Relaxed crystal structures

Ba2TiO4 (Ama2), relaxed in r2SCAN:
{"group": "Ama2", "cell": {"a": 8.022, "b": 10.261, "c": 6.287}, "sites": [["Ba", "4a", 0, 0, 0.0162], ["Ba", "4b", 0.25, 0.6881, 1], ["Ti", "4b", 0.25, 0.3518, 0.0459], ["O", "8c", 0.0696, 0.253, 0.1077], ["O", "4b", 0.25, 0.4845, 0.242], ["O", "4b", 0.25, 0.4339, 0.7861]]}

Na2TiO3 (Cmcm), relaxed in r2SCAN:
{"group": "Cmcm", "cell": {"a": 9.365, "b": 5.989, "c": 5.433}, "sites": [["Na", "8g", 0.3259, 0.1498, 0.25], ["Ti", "4c", 0, 0.0985, 0.25], ["O", "4c", 0, 0.3863, 0.25], ["O", "8e", 0.137, 0, 0]]}

Ba2TiO4 (Cmcm), relaxed in r2SCAN:
{"group": "Cmcm", "cell": {"a": 6.359, "b": 10.409, "c": 8.006}, "sites": [["Ba", "4a", 0, 0, 0], ["Ba", "4c", 0, 0.3198, 0.25], ["Ti", "4c", 0, 0.6495, 0.25], ["O", "8f", 0, 0.25, 0.5665], ["O", "8g", 0.2266, 0.5398, 0.25]]}

Ba2SiO4 (Cmcm), relaxed in r2SCAN:
{"group": "Cmcm", "cell": {"a": 6.022, "b": 10.047, "c": 7.987}, "sites": [["Ba", "4a", 0, 0, 0], ["Ba", "4c", 0, 0.3139, 0.25], ["Si", "4c", 0, 0.6507, 0.25], ["O", "8f", 0, 0.2555, 0.5835], ["O", "8g", 0.2196, 0.5521, 0.25]]}
